Relaxed structures: PtO2 on In2Se3-oct

In the stack, the two sheets are strained by up to about 3% to share a cell.

The stack (In8O14Pt7Se12), relaxed in r2SCAN+rVV10:
41
Lattice="8.1571 0 0 -4.0785 7.0642 0 0 0 25.6214" pbc="T T F"
Se 4.078 0 7.017
Se 8.156 0 7.018
Se -2.04 3.532 7.017
Se 2.038 3.532 7.017
In -0.001 2.355 8.235
In 4.078 2.355 8.235
In -2.04 5.886 8.235
In 2.039 5.886 8.235
Se -0.002 2.354 10.754
Se 4.077 2.355 10.751
Se -2.04 5.887 10.754
Se 2.039 5.885 10.755
In 2.037 1.177 12.432
In 6.119 1.178 12.433
In -0.002 4.708 12.434
In 4.077 4.709 12.434
Se 0 0 13.731
Se 4.084 0.007 13.717
Se 2.037 3.522 13.726
Se 6.11 3.535 13.73
O 6.715 0.507 16.698
O 1.476 1.516 16.694
O 4.388 2.523 16.695
O -0.847 3.535 16.702
O 2.057 4.552 16.705
O -3.182 5.551 16.696
O -0.274 6.555 16.712
Pt 0.311 0.17 17.665
Pt 3.224 1.181 17.671
Pt 6.137 2.189 17.668
Pt 0.896 3.198 17.672
Pt 3.808 4.207 17.669
Pt -1.438 5.214 17.677
Pt 1.476 6.227 17.679
O 4.97 0.85 18.646
O -0.272 1.851 18.642
O 2.645 2.862 18.644
O 5.551 3.866 18.645
O 0.312 4.877 18.649
O 3.229 5.889 18.644
O -2.023 6.899 18.644
